Relaxed surfaces of Gd2MoO6 (I41/acd)

Miller indices refer to the conventional cell with roughly a = 5.5 Å, c = 31.2 Å. A slab's termination, or an adsorbate's site, needn't be the most stable one. Unless it was free, the lattice is the bulk crystal's, which may come from another functional.

A (116) slab (32 Gd, 16 Mo and 96 O atoms), relaxed in r2SCAN:
144
Lattice="7.8463 0 0 0 19.5577 0 0 0 28.343" pbc="T T F"
O 4.974 3.218 7.913
O 6.795 12.997 7.913
O 2.936 8.02 8.743
O 0.987 17.799 8.743
O 6.893 7.952 8.778
O 4.876 17.731 8.778
O 2.258 1.541 8.882
O 7.396 1.516 8.935
O 0.938 4.191 8.87
O 1.665 11.32 8.882
O 4.374 11.295 8.935
O 2.985 13.969 8.87
Gd 4.933 8.842 9.401
Gd 0.964 8.944 9.433
Gd 6.836 18.621 9.401
Gd 2.959 18.723 9.433
Mo 0.916 2.485 9.489
Mo 4.948 2.656 9.521
Mo 3.007 12.264 9.489
Mo 6.822 12.434 9.521
O 4.856 0.846 9.599
Gd 2.864 5.897 9.629
O 6.913 10.625 9.599
Gd 1.059 15.676 9.629
Gd 6.969 5.874 9.656
Gd 4.8 15.653 9.656
O 3.544 3.539 10.24
O 4.89 6.65 10.192
O 0.379 13.318 10.24
O 6.879 16.429 10.192
O 6.326 3.545 10.312
O 1.016 6.853 10.329
O 5.444 13.323 10.312
O 2.908 16.632 10.329
O 0.988 0.054 10.897
O 2.935 9.833 10.897
O 0.98 2.692 11.292
O 2.943 12.471 11.292
O 5.444 8.973 11.804
O 6.325 18.752 11.804
O 2.897 5.669 11.873
O 6.919 5.737 11.865
O 0.315 9.055 11.898
O 1.026 15.448 11.873
O 4.85 15.516 11.865
O 3.608 18.834 11.898
O 4.903 1.86 12.097
O 6.867 11.639 12.097
Gd 4.899 6.545 12.52
Gd 6.87 16.324 12.52
Mo 4.995 0.161 12.571
Gd 0.994 6.619 12.63
Mo 6.775 9.94 12.571
Gd 2.93 16.397 12.63
Mo 0.897 0.148 12.651
Gd 2.906 3.536 12.652
Gd 6.899 3.557 12.703
Mo 3.026 9.926 12.651
Gd 1.018 13.315 12.652
Gd 4.87 13.336 12.703
O 2.989 8.178 13.048
O 0.934 17.957 13.048
O 2.268 1.059 13.313
O 7.335 1.076 13.29
O 4.923 4.465 13.345
O 1.655 10.838 13.313
O 4.435 10.855 13.29
O 6.847 14.244 13.345
O 0.961 4.498 13.456
O 2.963 14.277 13.456
O 6.845 7.498 14.018
O 4.925 17.277 14.018
O 4.925 0.269 14.348
O 6.845 10.048 14.348
O 2.963 3.268 14.909
O 0.96 13.047 14.909
O 6.847 3.301 15.021
O 4.922 13.08 15.021
O 1.656 6.707 15.052
O 4.436 6.69 15.076
O 2.267 16.486 15.052
O 7.334 16.469 15.076
O 2.989 9.367 15.317
O 0.935 19.145 15.317
Gd 2.93 1.148 15.736
Gd 1.018 4.23 15.713
Gd 4.871 4.209 15.663
Mo 3.027 7.619 15.715
Gd 0.993 10.927 15.736
Gd 2.905 14.008 15.713
Gd 6.899 13.988 15.663
Mo 0.896 17.397 15.715
Gd 6.871 1.222 15.846
Mo 6.774 7.606 15.795
Gd 4.899 11 15.846
Mo 4.995 17.385 15.795
O 6.868 5.906 16.269
O 4.901 15.685 16.269
O 4.851 2.03 16.501
O 1.027 2.097 16.492
O 0.315 8.49 16.468
O 6.919 11.809 16.501
O 2.897 11.875 16.492
O 3.609 18.269 16.468
O 5.444 8.573 16.562
O 6.326 18.352 16.562
O 2.944 5.075 17.073
O 0.979 14.853 17.073
O 2.934 7.713 17.469
O 0.989 17.491 17.469
O 2.909 0.914 18.037
O 1.015 10.692 18.037
O 0.385 4.228 18.123
O 5.449 4.222 18.055
O 3.538 14.007 18.123
O 6.321 14.001 18.055
O 6.88 1.117 18.174
O 4.89 10.895 18.174
Gd 1.06 1.869 18.737
Gd 4.801 1.893 18.71
Gd 2.864 11.648 18.737
Gd 6.969 11.672 18.71
Mo 6.827 5.11 18.844
O 6.907 6.92 18.766
Mo 4.943 14.889 18.844
O 4.862 16.699 18.766
Mo 2.999 5.282 18.877
Gd 0.963 8.602 18.933
Mo 0.924 15.061 18.877
Gd 2.96 18.381 18.933
Gd 4.932 8.704 18.964
Gd 6.837 18.482 18.964
O 4.365 6.249 19.433
O 7.405 16.028 19.433
O 2.981 3.576 19.495
O 1.656 6.227 19.482
O 0.942 13.355 19.495
O 2.267 16.006 19.482
O 2.935 9.525 19.622
O 6.892 9.594 19.588
O 0.988 19.304 19.622
O 4.877 19.373 19.588
O 6.802 4.548 20.452
O 4.968 14.327 20.452

A (112) slab (24 Gd, 12 Mo and 72 O atoms), relaxed in r2SCAN:
108
Lattice="7.8463 0 0 0 16.105 0 0 0 26.1981" pbc="T T F"
O 1.097 4.619 7.639
O 6.75 12.671 7.639
O 4.878 5.616 8.15
O 2.968 13.668 8.15
O 6.879 0.128 8.28
O 2.908 0.411 8.281
Gd 6.788 7.324 8.293
Gd 3.03 7.38 8.298
O 0.967 8.181 8.28
O 4.939 8.463 8.281
Gd 1.059 15.376 8.293
Gd 4.817 15.433 8.298
O 6.127 3.196 9.114
O 1.719 11.248 9.114
O 3.386 3.402 9.212
O 4.46 11.455 9.212
Mo 1.049 4.568 9.349
Mo 6.798 12.62 9.349
Mo 4.856 4.346 9.425
Mo 2.99 12.399 9.425
O 7.405 5.534 9.695
O 0.441 13.586 9.695
O 2.382 5.716 9.812
O 5.464 13.769 9.812
O 0.908 2.891 9.987
O 6.939 10.944 9.987
O 4.844 0.259 10.215
O 3.002 8.312 10.215
O 1.015 0.133 10.261
O 6.832 8.186 10.261
Gd 6.883 1.257 10.366
Gd 2.895 1.368 10.417
Gd 0.964 9.309 10.366
Gd 4.951 9.42 10.417
O 4.926 5.294 10.984
O 2.92 13.346 10.984
O 4.857 2.747 11.504
O 2.989 10.799 11.504
Gd 6.846 6.61 11.921
Gd 2.986 6.683 11.948
Gd 1 14.662 11.921
Gd 4.86 14.736 11.948
O 0.941 4.831 11.966
O 6.905 12.883 11.966
O 1.006 7.755 12.074
O 6.84 15.807 12.074
O 4.896 7.842 12.161
O 2.95 15.895 12.161
O 7.452 2.361 12.768
O 2.351 2.466 12.783
O 0.395 10.413 12.768
O 5.495 10.518 12.783
Mo 0.936 3.495 13.131
Mo 4.863 3.612 13.069
Mo 6.91 11.548 13.131
Mo 2.983 11.665 13.069
O 6.279 4.641 13.418
O 3.533 4.746 13.432
O 1.567 12.693 13.418
O 4.314 12.799 13.432
O 6.88 7.317 14.038
O 0.966 15.37 14.038
O 2.923 7.405 14.125
O 4.923 15.457 14.125
O 4.863 2.276 14.233
O 2.984 10.329 14.233
Gd 6.903 0.424 14.251
Gd 2.917 0.497 14.277
Gd 0.943 8.476 14.251
Gd 4.929 8.549 14.277
O 0.936 4.359 14.697
O 6.91 12.412 14.697
O 0.999 1.812 15.218
O 6.847 9.864 15.218
Gd 6.824 5.738 15.781
Gd 2.965 5.849 15.831
Gd 1.022 13.791 15.781
Gd 4.881 13.901 15.831
O 4.944 6.973 15.938
O 2.902 15.026 15.938
O 0.928 6.847 15.983
O 6.919 14.899 15.983
O 4.832 4.216 16.212
O 3.014 12.268 16.212
O 6.302 1.39 16.387
O 1.545 9.443 16.387
O 3.479 1.573 16.505
O 4.367 9.626 16.505
Mo 0.932 2.76 16.776
Mo 6.914 10.813 16.776
Mo 4.969 2.539 16.85
Mo 2.877 10.591 16.85
O 7.309 3.704 16.989
O 0.538 11.756 16.989
O 2.204 3.91 17.087
O 5.642 11.963 17.087
O 6.838 6.695 17.918
O 2.962 6.978 17.919
Gd 0.9 7.778 17.901
Gd 4.989 7.834 17.905
O 1.009 14.748 17.918
O 4.884 15.031 17.919
Gd 6.947 15.831 17.901
Gd 2.858 15.887 17.905
O 0.953 1.49 18.051
O 6.893 9.543 18.051
O 5.018 2.489 18.56
O 2.829 10.541 18.56

A (114) slab (24 Gd, 12 Mo and 72 O atoms), relaxed in r2SCAN with the first 46 atoms held:
108
Lattice="7.8463 0 0 3.9232 17.4799 0 0 0 27.6156" pbc="T T F"
Gd 4.904 9.341 11.701
Gd 8.827 9.341 11.701
O 5.5 13.689 11.707
O 8.231 13.702 11.681
O 6.88 11.031 11.883
O 8.813 4.688 12.227
O 2.346 2.03 12.403
O 7.462 2.017 12.429
Gd 2.942 6.378 12.408
Gd 6.866 6.378 12.408
Mo 0.981 3.049 12.931
Mo 4.904 3.049 12.931
O 8.856 7.432 12.906
O 2.928 10.495 12.949
O 10.774 13.083 12.914
O 4.875 16.172 12.906
O 4.875 7.406 12.957
O 8.856 16.146 12.957
O 3.538 4.082 13.434
O 6.269 4.069 13.46
Gd 6.866 17.2 13.454
Gd 10.789 17.2 13.454
O 4.89 1.41 13.636
O 6.88 12.548 13.979
O 5.5 9.889 14.156
O 8.231 9.876 14.182
Gd 4.904 14.238 14.161
Gd 8.827 14.238 14.161
O 0.995 0.875 14.701
O 0.995 3.462 14.667
O 2.914 6.526 14.71
O 6.894 6.551 14.659
Mo 2.942 10.909 14.684
Mo 6.866 10.909 14.684
O 6.837 15.291 14.659
O 10.817 15.266 14.71
Gd 4.904 7.58 15.207
Gd 8.827 7.58 15.207
O 4.308 11.941 15.187
O 9.423 11.928 15.212
O 2.957 9.27 15.389
O 4.89 2.927 15.732
O 3.538 0.256 15.934
O 6.269 0.268 15.909
Gd 2.942 4.617 15.914
Gd 6.866 4.617 15.914
O 8.863 5.004 7.825
O 4.86 6.082 8.487
O 6.225 3.572 9.007
O 3.452 3.574 9.082
Gd 6.803 7.849 9.112
Gd 3.01 7.873 9.1
O 8.817 8.658 9.26
O 4.919 8.879 9.384
O 6.85 12.733 9.445
O 0.962 0.334 9.503
O 4.9 0.381 9.466
Mo 4.858 4.58 9.469
Mo 8.858 4.806 9.514
Gd 2.916 1.333 9.998
Gd 6.869 1.41 9.979
O 0.94 3.073 9.998
O 2.399 5.834 10.091
O 7.443 5.8 10.056
O 10.789 14.175 10.27
O 9.428 11.552 10.743
Gd 4.818 15.917 10.721
Gd 8.892 15.939 10.713
O 4.297 11.573 10.776
O 4.913 2.611 11.205
O 4.919 5.242 11.158
O 2.958 8.328 11.196
O 6.851 8.289 11.232
Mo 2.931 12.593 11.172
Mo 6.864 12.677 11.151
O 6.876 16.835 11.159
O 10.761 16.987 11.204
Mo 0.992 1.365 16.444
O 8.812 5.629 16.419
O 4.919 5.669 16.384
O 6.857 11.347 16.41
O 4.932 14.451 16.412
Mo 4.906 1.28 16.465
O 6.85 8.716 16.458
O 8.817 14.603 16.456
O 7.472 2.385 16.839
O 2.342 2.406 16.872
Gd 6.801 15.499 16.902
Gd 10.875 15.521 16.894
O 4.904 17.263 17.346
O 9.37 8.123 17.524
O 4.327 8.159 17.561
O 2.985 10.885 17.618
Gd 4.901 12.548 17.637
Gd 8.854 12.625 17.618
Mo 2.91 9.152 18.102
Mo 6.913 9.378 18.146
O 6.87 13.576 18.15
O 10.808 13.625 18.113
O 4.919 1.225 18.17
O 6.85 5.079 18.231
O 2.953 5.3 18.355
Gd 4.966 6.109 18.503
Gd 8.759 6.084 18.515
O 8.321 10.382 18.532
O 5.548 10.387 18.61
O 6.911 7.877 19.128
O 2.905 8.955 19.791

A (101) slab (16 Gd, 8 Mo and 48 O atoms), relaxed in r2SCAN:
72
Lattice="5.5482 0 0 -2.7741 15.8643 0 0 0 27.2627" pbc="T T F"
O 2.375 3.119 7.762
O 0.053 4.823 8.08
O 2.767 7.915 8.406
Gd 4.054 1.197 8.727
Mo 1.257 3.852 8.89
O -0.092 10.78 9.152
O 3.061 12.388 9.338
Gd 3.965 6.509 9.36
O -0.009 15.655 9.521
O 0.389 2.436 9.619
O 2.621 15.69 9.571
Gd 1.566 8.915 9.798
O 2.221 4.973 9.934
Mo -1.302 11.475 10.216
O 3.155 2.473 10.467
O 0.001 7.505 10.631
Gd 1.399 14.229 10.695
O -0.423 4.615 10.885
O 3.321 10.069 10.92
Gd 1.351 0.592 11.038
O 2.775 7.411 11.056
O -0.468 12.656 11.3
Mo 4.151 3.359 11.67
O 0.438 10.139 11.871
Gd 1.352 6.056 12.048
O 2.396 12.287 12.162
O 2.802 15.092 12.256
O 0.057 15.153 12.263
O 5.086 2.025 12.393
Gd -1.36 8.367 12.458
O 3.13 4.347 12.739
Mo 1.452 11.049 13.006
O 2.309 1.903 13.132
Gd -1.356 13.757 13.403
O 0.332 4.192 13.539
O 0.008 6.987 13.527
O 2.777 6.939 13.736
O 2.453 9.734 13.723
Gd 4.141 0.168 13.862
O 0.477 12.023 14.131
Mo 1.333 2.876 14.257
O -0.345 9.579 14.525
Gd 4.145 5.559 14.806
O 3.247 11.901 14.871
O -0.046 14.637 15.001
O 2.758 14.698 15.008
O 0.39 1.639 15.1
Gd 1.433 7.87 15.216
O 2.346 3.786 15.392
Mo -1.365 10.567 15.594
O 3.253 1.27 15.963
O 0.011 6.515 16.208
Gd 1.434 13.334 16.226
O -0.536 3.856 16.343
O 3.209 9.31 16.378
O 2.784 6.421 16.633
Gd -1.388 15.56 16.57
O -0.369 11.453 16.797
Mo 4.088 2.45 17.048
O 0.564 8.953 17.329
Gd 1.219 5.011 17.466
O 2.397 11.49 17.645
O 0.02 14.135 17.743
O 2.939 14.1 17.693
O 5.273 1.537 17.924
Gd -1.18 7.417 17.904
O 2.878 3.145 18.112
Mo 1.528 10.073 18.373
Gd -1.268 12.729 18.537
O 0.018 6.01 18.857
O 2.733 9.103 19.183
O 0.411 10.807 19.501

A (100) slab (32 Gd, 16 Mo and 96 O atoms), relaxed in r2SCAN with the first 48 atoms held:
144
Lattice="5.5482 0 0 0 31.2398 0 0 0 26.4764" pbc="T T F"
Gd 1.387 1.165 11.851
Mo 4.161 3.905 11.851
Gd 1.387 6.645 11.851
Gd 4.161 8.975 11.851
Mo 1.387 11.715 11.851
Gd 4.161 14.455 11.851
Gd 1.387 16.785 11.851
Mo 4.161 19.525 11.851
Gd 1.387 22.265 11.851
Gd 4.161 24.595 11.851
Mo 1.387 27.335 11.851
Gd 4.161 30.075 11.851
O 5.117 2.757 12.827
O 3.185 5.053 12.807
O 2.363 10.567 12.807
O 0.432 12.863 12.827
O 3.206 18.377 12.827
O 5.137 20.673 12.807
O 0.411 26.186 12.807
O 2.342 28.483 12.827
O 0.04 0 13.238
O 2.814 0 13.238
O 0 7.81 13.198
O 2.734 15.62 13.238
O 5.508 15.62 13.238
O 2.774 23.43 13.198
O 2.774 7.81 13.279
O 0 23.43 13.279
O 2.342 2.757 13.65
O 3.206 12.863 13.65
O 0.432 18.377 13.65
O 5.117 28.483 13.65
O 0.411 5.053 13.67
O 5.137 10.567 13.67
O 2.363 20.673 13.67
O 3.185 26.186 13.67
Gd 4.161 1.165 14.625
Mo 1.387 3.905 14.625
Gd 4.161 6.645 14.625
Gd 1.387 8.975 14.625
Mo 4.161 11.715 14.625
Gd 1.387 14.455 14.625
Gd 4.161 16.785 14.625
Mo 1.387 19.525 14.625
Gd 4.161 22.265 14.625
Gd 1.387 24.595 14.625
Mo 4.161 27.335 14.625
Gd 1.387 30.075 14.625
O 5.435 0.077 7.929
O 2.802 7.814 7.925
O 2.888 15.697 7.929
O 5.52 23.434 7.925
O 2.494 3.044 8.146
O 0.161 4.736 8.144
O 3.126 12.47 8.135
O 0.28 18.664 8.146
O 2.613 20.355 8.144
O 5.196 28.09 8.135
O 5.479 10.794 8.179
O 2.844 26.414 8.179
Gd 4.21 1.275 9.118
Mo 1.337 3.907 9.125
Gd 4.006 6.597 9.11
Gd 1.588 9.029 9.106
Mo 4.296 11.656 9.138
Gd 1.732 14.433 9.11
Gd 4.112 16.895 9.118
Mo 1.437 19.526 9.125
Gd 4.317 22.217 9.11
Gd 1.186 24.649 9.106
Mo 4.027 27.276 9.138
Gd 1.042 30.053 9.11
O 0.424 2.621 10.043
O 2.276 5.203 9.99
O 3.303 10.408 10.036
O 5.13 12.993 10.021
O 2.35 18.241 10.043
O 0.498 20.822 9.99
O 5.019 26.028 10.036
O 3.192 28.613 10.021
O 2.645 0.063 10.238
O 0.018 7.813 10.217
O 0.129 15.683 10.238
O 2.756 23.433 10.217
O 5.439 0.009 10.569
O 2.79 7.795 10.606
O 2.884 15.629 10.569
O 5.532 23.415 10.606
O 3.136 2.82 10.89
O 5.163 5.017 10.893
O 0.385 10.605 10.902
O 2.405 12.825 10.885
O 5.187 18.44 10.89
O 3.159 20.636 10.893
O 2.389 26.225 10.902
O 0.37 28.445 10.885
O 0.362 2.82 15.586
O 2.389 5.017 15.583
O 3.159 10.605 15.575
O 5.179 12.825 15.592
O 2.413 18.44 15.586
O 0.385 20.636 15.583
O 5.163 26.225 15.575
O 3.144 28.445 15.592
O 2.664 0.009 15.908
O 0.016 7.795 15.871
O 0.11 15.629 15.908
O 2.758 23.415 15.871
O 5.419 0.063 16.238
O 2.903 15.683 16.238
O 2.792 7.813 16.259
O 5.53 23.433 16.259
O 3.198 2.621 16.433
O 0.529 10.408 16.441
O 5.124 18.241 16.433
O 2.245 26.028 16.441
O 5.05 5.203 16.486
O 2.356 12.993 16.456
O 3.272 20.822 16.486
O 0.418 28.613 16.456
Mo 1.522 11.656 17.338
Mo 1.253 27.276 17.338
Gd 1.436 1.275 17.359
Mo 4.111 3.907 17.351
Gd 1.232 6.597 17.366
Gd 4.362 9.029 17.371
Gd 4.506 14.433 17.366
Gd 1.338 16.895 17.359
Mo 4.211 19.526 17.351
Gd 1.542 22.217 17.366
Gd 3.96 24.649 17.371
Gd 3.816 30.053 17.366
O 5.268 3.044 18.33
O 2.935 4.736 18.332
O 2.705 10.794 18.297
O 0.352 12.47 18.341
O 3.054 18.664 18.33
O 5.388 20.355 18.332
O 0.069 26.414 18.297
O 2.422 28.09 18.341
O 2.66 0.077 18.547
O 0.114 15.697 18.547
O 0.028 7.814 18.552
O 2.746 23.434 18.552
